Relaxed structures from a DFT study of Mo on Al's site in GaAl7N8 (Cm)

They can include metastable forms and reference structures, such as a clean host or a free molecule. Learned potentials proposed many of the starting structures, and made any amorphous part.

A periodic cell (Al27Ga4MoN32, charge -1), relaxed in HSE06:
64
Lattice="-5.0094 -6.2314 -5.3961 5.0094 -6.2314 5.3961 -5.0098 -6.2314 5.3975" pbc="T T T"
Al -5.038 -7.847 -2.681
N -4.39 -9.394 -1.841
Al -2.499 -9.353 -1.807
Al -2.538 -6.265 -1.783
Al -2.482 -3.091 -1.771
N -4.388 -6.47 -1.655
Ga -5.001 -9.359 -0.002
N -6.944 -9.345 -0.006
N -1.926 -9.346 -0.006
N -1.938 -6.239 0.015
N -1.882 -3.125 0.027
Al -5.039 -6.279 0.052
Al -7.516 -10.918 0.874
N -4.392 -10.943 0.927
Al -2.474 -10.91 0.94
Al -2.511 -7.798 0.91
N 0.601 -7.838 0.927
Al -2.513 -4.681 0.896
N 0.611 -4.655 0.929
N 0.6 -1.585 0.931
N -4.396 -7.795 0.955
N -6.896 -14.028 2.701
Al -5.004 -14.006 2.703
N -1.917 -14.043 2.703
N -6.939 -10.907 2.706
Al -5.015 -10.915 2.708
N -1.877 -10.911 2.705
Mo 0.483 -10.92 2.709
Al -5 -7.813 2.713
N -1.913 -7.796 2.704
Al -0.026 -7.758 2.709
N -1.919 -4.679 2.702
Al -0.017 -4.683 2.698
N -4.389 -6.253 3.539
N -4.425 -15.569 3.565
Al -2.527 -15.586 3.599
N -4.378 -12.466 3.573
Al -2.451 -12.445 3.589
N -4.413 -9.361 3.614
Al -2.482 -9.385 3.585
Al -2.499 -6.242 3.602
N 0.587 -6.208 3.59
Al 2.486 -6.24 3.587
N 0.68 -9.14 3.691
Al -5.039 -15.566 5.354
Ga -5.007 -12.47 5.398
N -1.927 -12.478 5.423
Al -4.993 -9.357 5.41
N -1.982 -9.349 5.415
Ga -0.042 -9.33 5.434
N -1.883 -6.25 5.394
Ga 4.968 -6.257 5.359
Al 0.018 -6.237 5.398
N 3.028 -6.248 5.389
N -4.353 -17.11 6.064
Al -2.512 -14.043 6.314
Al -2.509 -10.917 6.311
N 0.598 -10.946 6.312
Al -2.514 -7.774 6.316
Al 2.497 -7.803 6.307
N 0.612 -7.75 6.339
N -1.882 -14.015 8.097
N -1.896 -10.916 8.103
Al 0.001 -10.916 8.1

A periodic cell (Al27Ga4MoN32, charge -2, net moment 3 μB), relaxed in HSE06:
64
Lattice="-5.0094 -6.2314 -5.3961 5.0094 -6.2314 5.3961 -5.0098 -6.2314 5.3975" pbc="T T T"
Al -5.028 -7.748 -2.731
N -4.384 -9.343 -1.871
Al -2.5 -9.348 -1.812
Al -2.502 -6.248 -1.776
Al -2.493 -3.103 -1.792
N -4.371 -6.359 -1.673
N -1.91 -9.353 -0.007
N -6.864 -9.292 -0.041
Ga -4.942 -9.315 -0.021
Al -5.011 -6.244 0.04
N -1.947 -6.238 0.029
Ga -0.007 -6.217 0.013
N -1.9 -3.142 0.021
Al -0.001 -3.119 0.007
Ga -0.111 -12.416 0.203
Al -2.441 -10.965 0.93
Al -7.335 -10.875 0.86
N -4.402 -10.929 0.902
Al -2.499 -7.806 0.927
N 0.619 -7.787 0.915
Al -2.517 -4.68 0.92
N 0.614 -4.639 0.92
N 0.654 -1.648 0.909
N -4.376 -7.756 0.976
Mo 0.002 -11.058 2.393
N -6.909 -14.018 2.706
Al -5.024 -14.011 2.692
N -1.931 -14.038 2.692
N -6.892 -10.916 2.717
Al -4.958 -10.904 2.702
Al -5.011 -7.771 2.744
N -1.919 -7.788 2.722
Al -0.012 -7.798 2.702
N -1.926 -4.674 2.714
Al -0.022 -4.656 2.691
N -2.113 -10.902 2.77
Al 2.454 -6.255 3.54
N 0.562 -6.202 3.539
Al -2.523 -15.577 3.598
N -4.428 -15.546 3.559
N -4.416 -12.48 3.58
Al -2.512 -12.482 3.609
N -4.444 -9.334 3.618
Al -2.536 -9.337 3.622
N 0.681 -9.2 3.646
N -4.426 -6.231 3.632
Al -2.526 -6.229 3.639
N 2.895 -6.304 5.314
Al -4.998 -15.525 5.364
N -1.911 -12.466 5.412
Ga -0.004 -9.358 5.387
N -1.95 -9.348 5.412
N -1.836 -6.25 5.394
Al 0.07 -6.245 5.367
N -4.106 -16.938 6.041
Al -2.492 -14.032 6.294
Al -2.501 -10.905 6.301
N 0.605 -10.945 6.347
Al -2.485 -7.778 6.301
N 0.592 -7.766 6.34
Al 2.467 -7.819 6.29
N -1.889 -14.026 8.07
N -1.905 -10.912 8.095
Al -0.001 -10.917 8.139

A periodic cell (Al27Ga4MoN32, net moment 1 μB), relaxed in HSE06:
64
Lattice="-5.0094 -6.2314 -5.3961 5.0094 -6.2314 5.3961 -5.0098 -6.2314 5.3975" pbc="T T T"
Al -5.037 -7.838 -2.698
N -4.391 -9.374 -1.845
Al -2.497 -9.354 -1.814
Al -2.51 -6.28 -1.776
Al -2.448 -3.064 -1.77
N -4.387 -6.396 -1.725
N -6.956 -9.337 -0.015
Ga -5.009 -9.348 -0.012
N -1.922 -9.346 -0.009
Al -5.033 -6.263 0.025
N -1.946 -6.234 0.012
Ga -0.002 -6.233 -0.001
N -1.892 -3.114 0.021
N 0.646 -10.897 0.738
Al -7.499 -10.908 0.847
N -4.416 -10.934 0.924
Al -2.5 -10.897 0.92
N -4.399 -7.779 0.931
Al -2.511 -7.797 0.906
N 0.6 -7.835 0.92
Al -2.511 -4.673 0.899
N 0.607 -4.65 0.92
N 0.598 -1.581 0.919
N -6.901 -14.028 2.692
Al -5.008 -14.01 2.7
N -1.919 -14.024 2.699
N -7.011 -10.909 2.7
Al -5.037 -10.911 2.699
N -1.91 -10.896 2.7
Mo 0.308 -10.836 2.733
Al -5.005 -7.795 2.693
N -1.916 -7.792 2.701
Al -0.03 -7.731 2.69
N -1.917 -4.669 2.698
Al -0.016 -4.67 2.692
N -4.391 -6.242 3.534
N -4.425 -15.573 3.569
Al -2.527 -15.575 3.586
N -4.401 -12.458 3.563
Al -2.48 -12.444 3.59
N -4.444 -9.355 3.598
Al -2.519 -9.362 3.584
Al -2.501 -6.233 3.591
N 0.584 -6.204 3.588
Al 2.485 -6.222 3.581
N 0.671 -9.164 3.666
Al -5.035 -15.572 5.357
N -1.922 -12.469 5.405
Al -4.999 -9.351 5.407
N -1.983 -9.343 5.399
N -1.893 -6.244 5.385
Al 0.009 -6.229 5.392
N 3.025 -6.235 5.386
Ga -0.047 -9.324 5.452
Al -2.513 -14.027 6.3
Al -2.512 -10.912 6.3
N 0.599 -10.939 6.298
Al -2.517 -7.777 6.302
Al 2.495 -7.79 6.305
N 0.607 -7.744 6.33
N -1.891 -14.001 8.088
N -1.899 -10.91 8.09
Al -0.002 -10.911 8.089
Ga -0.045 -12.492 10.744

A periodic cell (Al27Ga4MoN32, charge +3), relaxed in DD-RSH-CAM:
64
Lattice="-5.0094 -6.2314 -5.3961 5.0094 -6.2314 5.3961 -5.0098 -6.2314 5.3975" pbc="T T T"
Al -5.034 -7.874 -2.733
Al -7.523 -9.364 -1.807
Al -2.487 -9.351 -1.816
N -4.381 -9.346 -1.83
N -4.423 -6.207 -1.818
Al -2.406 -6.247 -1.795
Al -2.383 -3.102 -1.79
N -6.976 -9.349 -0.001
Ga -5.017 -9.342 -0.006
N -1.901 -9.344 0
N -1.96 -6.233 -0.001
Ga -0.001 -6.214 0.004
N -1.905 -3.113 0.004
Al 0.007 -3.134 0.009
Al -2.537 -10.898 0.808
Al -7.409 -10.91 0.89
N -4.398 -10.935 0.923
N -4.397 -7.764 0.917
Al -2.509 -7.789 0.901
N 0.612 -7.819 0.92
Al -2.494 -4.671 0.911
N 0.61 -4.644 0.926
N 0.614 -1.59 0.919
N 0.6 -10.874 0.952
N -6.905 -14.016 2.701
Al -5.001 -14.018 2.696
N -1.898 -14.026 2.7
N -6.923 -10.908 2.703
Al -4.994 -10.907 2.698
N -1.822 -10.897 2.699
Mo 0.032 -10.898 2.699
Al -5.004 -7.786 2.691
N -1.901 -7.79 2.699
Al -0.026 -7.709 2.662
N -1.895 -4.668 2.698
Al 0.001 -4.67 2.704
N 0.612 -9.369 3.541
N -4.416 -15.579 3.592
N -4.382 -12.457 3.557
Al -2.52 -12.544 3.644
N -4.419 -9.35 3.594
Al -2.548 -9.263 3.638
N -4.381 -6.229 3.555
Al -2.485 -6.213 3.592
N 0.594 -6.233 3.602
Al 2.494 -6.227 3.578
Al -5.031 -15.502 5.346
Ga -5.048 -6.324 5.331
N -1.902 -12.465 5.403
N -1.959 -9.346 5.398
N -1.908 -6.232 5.398
Al 0.004 -6.236 5.393
N 3.053 -6.233 5.393
Al -0.022 -12.467 5.488
Ga -0.039 -9.343 5.503
Al -2.504 -14.028 6.309
Al -2.516 -10.909 6.313
N 0.616 -10.936 6.318
Al -2.502 -7.777 6.309
N 0.614 -7.755 6.312
Al 2.501 -7.796 6.299
N -1.9 -14.018 8.099
N -1.899 -10.91 8.096
Al -0.005 -10.906 8.106

A periodic cell (Al27Ga4MoN32, charge +2, net moment 1 μB), relaxed in DD-RSH-CAM:
64
Lattice="-5.0094 -6.2314 -5.3961 5.0094 -6.2314 5.3961 -5.0098 -6.2314 5.3975" pbc="T T T"
Al -5.03 -7.867 -2.723
N -4.381 -9.355 -1.832
Al -2.488 -9.355 -1.81
N -4.437 -6.272 -1.78
Al -2.439 -6.257 -1.789
Al -2.412 -3.092 -1.787
N -6.967 -9.344 -0.005
Ga -5.013 -9.345 -0.004
N -1.908 -9.348 0.002
N -1.959 -6.234 0.002
Ga -0.002 -6.217 0.002
N -1.899 -3.113 0.009
Al -7.44 -10.908 0.879
N -4.403 -10.936 0.926
Al -2.525 -10.906 0.856
N 0.633 -10.846 0.896
N -4.395 -7.769 0.927
Al -2.507 -7.793 0.906
N 0.608 -7.814 0.917
Al -2.496 -4.671 0.909
N 0.612 -4.64 0.924
N 0.614 -1.582 0.919
N -6.907 -14.02 2.7
Al -5.002 -14.017 2.694
N -1.902 -14.027 2.7
N -6.948 -10.912 2.705
Al -5.009 -10.908 2.7
N -1.871 -10.907 2.705
Mo 0.071 -10.912 2.711
Al -5.002 -7.786 2.699
N -1.904 -7.796 2.702
Al -0.021 -7.723 2.672
N -1.898 -4.67 2.699
Al 0.001 -4.672 2.701
N 0.646 -9.307 3.545
N -4.417 -15.575 3.585
Al -2.515 -15.589 3.589
N -4.391 -12.459 3.556
Al -2.515 -12.514 3.626
N -4.424 -9.351 3.597
Al -2.536 -9.307 3.622
N -4.38 -6.226 3.554
Al -2.485 -6.223 3.592
N 0.596 -6.225 3.598
Al 2.497 -6.224 3.582
Ga -5.033 -6.282 5.349
Al -5.029 -15.521 5.353
N -1.908 -12.466 5.404
Al -5.001 -9.356 5.405
N -1.955 -9.346 5.397
N -1.901 -6.235 5.395
Al 0.007 -6.232 5.392
N 3.056 -6.231 5.393
Al -0.019 -12.477 5.477
Ga -0.024 -9.336 5.462
Al -2.507 -14.025 6.307
Al -2.511 -10.908 6.309
N 0.613 -10.933 6.311
Al -2.501 -7.78 6.304
N 0.617 -7.753 6.311
Al 2.506 -7.792 6.3
N -1.894 -14.012 8.098
N -1.896 -10.908 8.094
Al -0.001 -10.903 8.099

A periodic cell (Al27Ga4MoN32, charge +1, net moment 2 μB), relaxed in DD-RSH-CAM:
64
Lattice="-5.0094 -6.2314 -5.3961 5.0094 -6.2314 5.3961 -5.0098 -6.2314 5.3975" pbc="T T T"
Al -5.021 -7.845 -2.703
N -4.38 -9.363 -1.836
Al -2.486 -9.356 -1.81
Al -2.467 -6.271 -1.781
Al -2.438 -3.078 -1.778
N -4.389 -6.324 -1.747
N -6.959 -9.34 -0.01
Ga -5.008 -9.346 -0.006
N -1.908 -9.348 -0.002
N -1.948 -6.235 0.011
Ga 0.002 -6.225 0.006
N -1.895 -3.112 0.016
Al 0.01 -3.121 0.013
Al -5.019 -6.255 0.054
N 0.639 -10.873 0.815
Al -7.465 -10.908 0.863
N -4.414 -10.935 0.927
Al -2.522 -10.901 0.886
N -4.391 -7.774 0.931
Al -2.502 -7.796 0.909
N 0.609 -7.826 0.922
Al -2.5 -4.672 0.906
N 0.615 -4.643 0.925
N 0.61 -1.582 0.923
N -6.9 -14.027 2.697
Al -5.003 -14.014 2.697
N -1.901 -14.022 2.703
N -6.98 -10.909 2.703
Al -5.023 -10.909 2.703
N -1.925 -10.9 2.7
Mo 0.12 -10.897 2.703
Al -5.003 -7.79 2.697
N -1.901 -7.796 2.703
Al -0.012 -7.736 2.691
N -1.901 -4.669 2.7
Al 0 -4.671 2.699
N -4.38 -6.235 3.541
N -4.414 -15.574 3.576
Al -2.513 -15.58 3.587
N -4.4 -12.459 3.562
Al -2.506 -12.478 3.607
N -4.436 -9.351 3.601
Al -2.533 -9.331 3.604
N 0.656 -9.252 3.612
Al -2.487 -6.229 3.59
N 0.595 -6.216 3.597
Al 2.496 -6.222 3.584
Ga -5.032 -6.268 5.348
Al -5.021 -15.544 5.352
N -1.908 -12.466 5.402
N -1.964 -9.345 5.397
N -1.897 -6.239 5.391
Al 0.009 -6.231 5.395
N 3.046 -6.23 5.391
Ga -0.023 -9.326 5.45
Al -2.505 -14.024 6.303
Al -2.506 -10.908 6.305
N 0.611 -10.936 6.307
Al -2.505 -7.782 6.303
Al 2.507 -7.788 6.305
N 0.618 -7.744 6.324
N -1.891 -14.007 8.094
N -1.892 -10.91 8.093
Al 0.004 -10.908 8.092

A periodic cell (Al27Ga4MoN32, net moment 3 μB), relaxed in DD-RSH-CAM:
64
Lattice="-5.0094 -6.2314 -5.3961 5.0094 -6.2314 5.3961 -5.0098 -6.2314 5.3975" pbc="T T T"
Al -5.022 -7.851 -2.689
N -4.383 -9.384 -1.845
Al -2.493 -9.357 -1.814
Al -2.494 -6.285 -1.771
Al -2.457 -3.073 -1.783
N -4.383 -6.422 -1.68
N -6.949 -9.328 -0.016
Ga -5.005 -9.338 -0.011
N -1.921 -9.343 -0.008
N -1.947 -6.233 0.018
Ga -0.002 -6.22 0.004
N -1.896 -3.109 0.017
Al 0.005 -3.111 0.013
Al -5.023 -6.262 0.051
N 0.662 -10.832 0.736
Al -7.489 -10.897 0.851
N -4.426 -10.934 0.92
Al -2.527 -10.899 0.896
Al -2.51 -7.796 0.912
N 0.611 -7.81 0.91
Al -2.508 -4.669 0.903
N 0.613 -4.635 0.921
N 0.605 -1.573 0.924
N -4.395 -7.781 0.953
N -6.905 -14.03 2.69
Al -5.012 -14.012 2.685
N -1.909 -14.026 2.701
N -6.994 -10.916 2.703
Al -5.033 -10.911 2.701
N -1.992 -10.921 2.703
Mo 0.102 -10.937 2.719
Al -5.005 -7.79 2.706
N -1.906 -7.799 2.703
Al -0.008 -7.76 2.683
N -1.908 -4.669 2.698
Al -0.007 -4.677 2.694
N -4.383 -6.233 3.536
N -4.424 -15.558 3.562
Al -2.525 -15.578 3.587
N -4.418 -12.463 3.561
Al -2.519 -12.478 3.606
N -4.446 -9.351 3.606
Al -2.533 -9.349 3.594
N 0.683 -9.195 3.611
Al -2.492 -6.233 3.587
N 0.588 -6.212 3.586
Al 2.49 -6.224 3.582
Al -5.023 -15.542 5.36
N -1.919 -12.465 5.406
N -1.963 -9.342 5.392
Ga -0.009 -9.329 5.407
N -1.898 -6.238 5.386
Al 0.005 -6.23 5.385
N 3.044 -6.225 5.387
Al -2.508 -14.02 6.303
Al -2.504 -10.904 6.3
N 0.608 -10.935 6.308
Al -2.508 -7.78 6.298
Al 2.502 -7.782 6.303
N 0.613 -7.74 6.319
N -1.885 -14.002 8.091
N -1.894 -10.91 8.09
Al 0.004 -10.901 8.091
Ga -0.012 -12.461 10.754

A periodic cell (Al27Ga4MoN32, charge -1, net moment 4 μB), relaxed in DD-RSH-CAM:
64
Lattice="-5.0094 -6.2314 -5.3961 5.0094 -6.2314 5.3961 -5.0098 -6.2314 5.3975" pbc="T T T"
Al -5.016 -7.789 -2.686
N -4.391 -9.368 -1.846
Al -2.502 -9.348 -1.802
Al -2.473 -3.08 -1.765
Al -2.476 -6.279 -1.748
N -4.322 -6.462 -1.615
Ga -0.015 -12.454 0.02
N -6.942 -9.322 -0.003
Ga -5.001 -9.324 -0.009
N -1.923 -9.34 0.003
N -1.931 -6.231 0.049
Ga 0.005 -6.224 0.029
N -1.887 -3.114 0.041
Al 0.008 -3.114 0.029
Al -5.008 -6.245 0.062
Al -7.488 -10.895 0.869
N -4.439 -10.93 0.916
Al -2.542 -10.903 0.903
Al -2.509 -7.794 0.933
N 0.614 -7.813 0.932
Al -2.504 -4.668 0.927
N 0.622 -4.637 0.939
N 0.623 -1.593 0.928
N -4.393 -7.779 0.979
N -6.895 -14.031 2.705
Al -5.01 -14.011 2.7
N -1.916 -14.028 2.717
Mo 0.017 -11.023 2.701
N -6.967 -10.917 2.717
Al -5.017 -10.908 2.711
N -2.097 -10.903 2.705
Al -5.01 -7.789 2.728
N -1.903 -7.796 2.724
Al 0.005 -7.777 2.719
N -1.908 -4.669 2.722
Al -0.007 -4.666 2.709
N -4.424 -15.553 3.575
Al -2.525 -15.574 3.605
N -4.426 -12.468 3.585
Al -2.521 -12.468 3.61
N -4.453 -9.346 3.626
Al -2.541 -9.345 3.613
N -4.39 -6.243 3.561
Al -2.502 -6.234 3.609
N 0.585 -6.2 3.592
Al 2.485 -6.229 3.592
N 0.708 -9.161 3.667
Al -5.016 -15.548 5.374
N -1.917 -12.465 5.419
N -1.96 -9.343 5.41
Ga 0.001 -9.343 5.405
N -1.891 -6.242 5.4
Al 0.008 -6.235 5.394
N 3.032 -6.23 5.391
N -4.319 -17.06 6.09
Al -2.504 -14.021 6.317
Al -2.497 -10.903 6.313
N 0.617 -10.933 6.348
Al -2.499 -7.782 6.314
Al 2.497 -7.783 6.317
N 0.612 -7.735 6.344
N -1.885 -14.003 8.102
N -1.894 -10.907 8.107
Al 0.007 -10.906 8.122

A periodic cell (Al27Ga4MoN32, charge -2, net moment 5 μB), relaxed in DD-RSH-CAM:
64
Lattice="-5.0094 -6.2314 -5.3961 5.0094 -6.2314 5.3961 -5.0098 -6.2314 5.3975" pbc="T T T"
Al -5.001 -7.765 -2.693
N -4.387 -9.365 -1.872
Al -2.498 -9.339 -1.822
Al -2.464 -6.241 -1.791
Al -2.429 -3.107 -1.789
N -4.274 -6.447 -1.665
Ga -0.002 -12.447 0.02
Al 0.008 -9.359 0.01
N -6.932 -9.321 -0.013
Ga -4.999 -9.321 -0.034
N -1.92 -9.341 -0.022
Al -4.991 -6.231 -0.004
N -1.927 -6.227 0.036
Ga 0.003 -6.237 0.019
N -1.876 -3.12 0.042
Al 0.009 -3.108 0.024
Al -7.448 -10.907 0.895
N -4.445 -10.934 0.854
Al -2.551 -10.902 0.876
N -4.389 -7.77 0.949
Al -2.506 -7.793 0.91
N 0.624 -7.821 0.92
Al -2.5 -4.671 0.918
N 0.628 -4.641 0.922
N 0.626 -1.591 0.921
N -6.885 -14.032 2.684
Al -5.008 -14.025 2.695
N -1.909 -14.036 2.708
N -6.842 -10.91 2.706
Al -4.897 -10.908 2.697
N -2.35 -10.893 2.698
Mo -0.176 -10.92 2.691
Al -5.008 -7.776 2.705
N -1.907 -7.782 2.71
Al 0.008 -7.818 2.702
N -1.901 -4.668 2.714
Al 0 -4.671 2.693
N -4.388 -6.239 3.547
N -4.424 -15.567 3.577
Al -2.526 -15.579 3.603
N -4.427 -12.508 3.592
Al -2.529 -12.478 3.603
N -4.465 -9.303 3.633
Al -2.56 -9.324 3.606
Al -2.5 -6.229 3.604
N 0.586 -6.213 3.564
Al 2.484 -6.24 3.573
N 0.769 -9.148 3.676
N -1.909 -12.471 5.407
Ga 0.009 -9.357 5.377
N -1.96 -9.339 5.402
N -1.874 -6.257 5.386
Al 0.014 -6.249 5.37
N 3.036 -6.237 5.37
N -4.246 -17.099 6.078
Al -2.496 -14.024 6.304
Al -2.49 -10.907 6.293
N 0.622 -10.937 6.338
Al -2.495 -7.782 6.304
Al 2.502 -7.788 6.305
N 0.619 -7.744 6.336
N -1.874 -14 8.08
N -1.894 -10.909 8.092
Al 0.009 -10.908 8.11

A periodic cell (Al27Ga4MoN32, charge -3), relaxed in DD-RSH-CAM:
64
Lattice="-5.0094 -6.2314 -5.3961 5.0094 -6.2314 5.3961 -5.0098 -6.2314 5.3975" pbc="T T T"
Al -5.03 -7.696 -2.729
N -4.42 -9.344 -1.899
Al -2.549 -9.318 -1.851
Al -2.55 -6.212 -1.793
Al -2.489 -3.134 -1.782
N -4.393 -6.337 -1.664
N -2.032 -9.255 -0.077
N -6.832 -9.286 -0.022
Ga -4.904 -9.305 -0.029
N -1.961 -6.21 0.025
Ga -0.016 -6.221 0.001
N -1.905 -3.145 0.038
Al -0.006 -3.139 0.013
Al -0.107 -9.309 0.057
Ga -0.15 -12.49 0.161
Al -7.193 -10.894 0.905
N -4.389 -10.931 0.893
Al -2.303 -10.912 0.92
Al -2.539 -7.764 0.921
N 0.624 -7.769 0.897
Al -2.533 -4.677 0.934
N 0.603 -4.65 0.922
N 0.64 -1.681 0.909
N -4.404 -7.734 0.995
Mo 0.124 -10.907 2.111
N -6.924 -13.993 2.689
Al -5.037 -14.018 2.719
N -1.937 -14.043 2.704
Al -4.881 -10.91 2.708
Al -0.032 -7.9 2.668
N -1.941 -7.781 2.717
N -1.942 -4.672 2.729
Al -0.035 -4.674 2.692
N -6.796 -10.911 2.753
N -2.102 -10.909 2.772
Al -5.021 -7.776 2.755
Al 2.426 -6.266 3.541
N 0.542 -6.244 3.525
N -4.464 -15.557 3.618
Al -2.542 -15.578 3.641
N -4.392 -12.494 3.582
Al -2.484 -12.47 3.607
Al -2.517 -9.353 3.605
N -4.428 -9.327 3.63
N -4.435 -6.233 3.649
N 0.683 -9.271 3.665
Al -2.523 -6.229 3.651
N 2.854 -6.333 5.317
N -1.914 -12.463 5.426
Al -0.008 -12.465 5.431
N -1.957 -9.35 5.413
Ga -0.009 -9.371 5.402
N -1.805 -6.268 5.39
Al 0.107 -6.261 5.368
N -3.945 -16.935 6.011
Al -2.497 -14.035 6.297
Al -2.515 -10.907 6.3
Al -2.5 -7.774 6.296
Al 2.45 -7.829 6.313
N 0.591 -10.946 6.382
N 0.582 -7.786 6.363
N -1.902 -14.038 8.086
N -1.928 -10.912 8.1
Al -0.021 -10.912 8.167

A periodic cell (Al27Ga4MoN32, charge -1), relaxed in DD-RSH-CAM:
64
Lattice="-5.0094 -6.2314 -5.3961 5.0094 -6.2314 5.3961 -5.0098 -6.2314 5.3975" pbc="T T T"
Al -5.033 -7.847 -2.678
N -4.388 -9.394 -1.843
Al -2.498 -9.355 -1.808
Al -2.535 -6.27 -1.779
Al -2.48 -3.087 -1.77
N -4.379 -6.473 -1.654
Ga -5 -9.357 -0.003
N -6.945 -9.343 -0.008
N -1.925 -9.348 -0.006
N -1.939 -6.24 0.018
Ga 0.004 -6.24 0.004
N -1.883 -3.125 0.03
Al 0.015 -3.124 0.016
Al -5.034 -6.281 0.05
Al -7.513 -10.917 0.869
N -4.401 -10.945 0.926
Al -2.482 -10.911 0.941
Al -2.51 -7.8 0.912
N 0.602 -7.84 0.929
Al -2.512 -4.683 0.898
N 0.613 -4.652 0.93
N 0.602 -1.586 0.933
N -4.394 -7.794 0.957
N -6.896 -14.03 2.7
Al -5.004 -14.008 2.702
N -1.914 -14.041 2.704
N -6.95 -10.908 2.706
Al -5.017 -10.916 2.708
N -1.905 -10.91 2.705
Mo 0.466 -10.919 2.709
Al -5 -7.81 2.712
N -1.911 -7.799 2.706
Al -0.022 -7.759 2.712
N -1.917 -4.679 2.703
Al -0.014 -4.682 2.698
N -4.386 -6.253 3.536
N -4.424 -15.57 3.563
Al -2.526 -15.584 3.598
N -4.385 -12.468 3.573
Al -2.458 -12.444 3.588
N -4.422 -9.358 3.615
Al -2.489 -9.385 3.586
Al -2.497 -6.243 3.6
N 0.588 -6.207 3.59
Al 2.487 -6.239 3.587
N 0.689 -9.137 3.689
Al -5.036 -15.569 5.354
N -1.926 -12.478 5.421
N -1.981 -9.348 5.414
Ga -0.036 -9.328 5.431
N -1.884 -6.252 5.393
Ga 4.973 -6.254 5.359
Al 0.017 -6.238 5.398
N 3.029 -6.246 5.388
N -4.345 -17.107 6.063
Al -2.511 -14.042 6.313
Al -2.507 -10.916 6.309
N 0.6 -10.947 6.312
Al -2.513 -7.778 6.315
Al 2.499 -7.8 6.309
N 0.614 -7.747 6.341
N -1.881 -14.014 8.096
N -1.895 -10.917 8.101
Al 0.003 -10.917 8.098

A periodic cell (Al27Ga4MoN32, charge -3, net moment 2 μB), relaxed in DD-RSH-CAM:
64
Lattice="-5.0094 -6.2314 -5.3961 5.0094 -6.2314 5.3961 -5.0098 -6.2314 5.3975" pbc="T T T"
Al -5.03 -7.651 -2.763
N -4.402 -9.324 -1.896
Al -2.527 -9.329 -1.833
Al -2.511 -6.224 -1.776
Al -2.477 -3.12 -1.791
N -4.353 -6.339 -1.65
N -6.848 -9.295 -0.038
Ga -4.924 -9.313 -0.036
N -1.949 -9.306 -0.045
Al -0.014 -9.321 0.006
Al -4.999 -6.244 0.041
N -1.945 -6.228 0.037
Ga -0.008 -6.228 0.014
N -1.895 -3.151 0.034
Al 0.002 -3.128 0.01
Ga -0.119 -12.426 0.236
Al -2.366 -10.966 0.917
Al -7.306 -10.88 0.883
N -4.384 -10.929 0.885
Al -2.51 -7.794 0.925
N 0.622 -7.79 0.914
Al -2.522 -4.683 0.93
N 0.615 -4.649 0.914
N 0.674 -1.679 0.894
N -4.382 -7.754 0.987
Mo -0.092 -10.988 2.301
N -6.911 -14.004 2.698
Al -5.029 -14.019 2.705
N -1.942 -14.046 2.696
N -6.831 -10.915 2.727
Al -4.902 -10.909 2.695
N -1.925 -7.786 2.725
Al -0.012 -7.838 2.697
N -1.928 -4.674 2.721
Al -0.022 -4.648 2.687
N -2.196 -10.905 2.788
Al -5.014 -7.766 2.752
Al 2.436 -6.264 3.528
N 0.546 -6.211 3.522
N -4.439 -15.555 3.58
Al -2.527 -15.58 3.613
N -4.415 -12.497 3.586
Al -2.516 -12.49 3.61
N -4.447 -9.326 3.623
Al -2.543 -9.337 3.622
N -4.428 -6.229 3.641
Al -2.526 -6.226 3.647
N 0.711 -9.209 3.662
N 2.851 -6.339 5.289
N -1.906 -12.473 5.416
N -1.938 -9.353 5.407
Ga 0.009 -9.365 5.389
N -1.819 -6.256 5.395
Al 0.095 -6.248 5.364
N -4.055 -16.93 6.053
Al -2.493 -14.045 6.292
Al -2.502 -10.907 6.292
Al -2.479 -7.784 6.296
Al 2.457 -7.824 6.294
N 0.602 -10.947 6.367
N 0.583 -7.775 6.353
N -1.889 -14.032 8.066
N -1.915 -10.91 8.089
Al -0.009 -10.919 8.154

A periodic cell (Al27Ga4MoN32, charge -2, net moment 3 μB), relaxed in DD-RSH-CAM:
64
Lattice="-5.0094 -6.2314 -5.3961 5.0094 -6.2314 5.3961 -5.0098 -6.2314 5.3975" pbc="T T T"
Al -5.029 -7.682 -2.769
N -4.396 -9.326 -1.88
Al -2.513 -9.338 -1.823
Al -2.485 -6.26 -1.761
Al -2.482 -3.093 -1.787
N -4.327 -6.398 -1.61
N -6.898 -9.303 -0.03
Ga -4.97 -9.3 -0.04
N -1.92 -9.344 -0.01
N -1.929 -6.235 0.038
Ga 0.007 -6.226 0.013
N -1.889 -3.134 0.025
Al -5 -6.245 0.065
Ga -0.076 -12.453 0.251
Al -7.409 -10.878 0.851
N -4.433 -10.923 0.888
Al -2.523 -10.931 0.896
Al -2.504 -7.797 0.931
N 0.62 -7.797 0.918
Al -2.51 -4.678 0.925
N 0.622 -4.656 0.92
N 0.687 -1.7 0.887
N -4.382 -7.769 0.987
Mo 0.002 -11.092 2.49
N -6.893 -14.019 2.698
Al -5.009 -14.009 2.685
N -1.942 -14.047 2.694
N -6.923 -10.917 2.704
Al -4.987 -10.909 2.688
N -2.11 -10.904 2.711
N -1.907 -7.793 2.721
Al 0.004 -7.79 2.709
N -1.916 -4.675 2.717
Al -0.01 -4.644 2.692
Al -5.005 -7.772 2.75
Al -2.525 -15.576 3.594
N -4.428 -15.544 3.561
N -4.418 -12.472 3.571
Al -2.508 -12.478 3.588
N -4.444 -9.354 3.605
Al -2.533 -9.349 3.605
N -4.414 -6.24 3.622
Al -2.529 -6.235 3.625
N 0.573 -6.193 3.553
Al 2.473 -6.239 3.557
N 0.712 -9.171 3.657
N 2.948 -6.259 5.338
Al -5.007 -15.522 5.357
N -1.907 -12.466 5.404
Al -4.998 -9.375 5.399
N -1.929 -9.363 5.391
Ga 0.016 -9.36 5.385
N -1.861 -6.248 5.394
Al 0.036 -6.239 5.365
N -4.2 -16.964 6.04
Al -2.496 -14.026 6.298
Al -2.495 -10.905 6.296
Al -2.475 -7.803 6.292
Al 2.477 -7.797 6.293
N 0.596 -7.748 6.329
N 0.613 -10.939 6.36
N -1.882 -14.014 8.077
N -1.902 -10.905 8.091
Al 0.004 -10.922 8.15
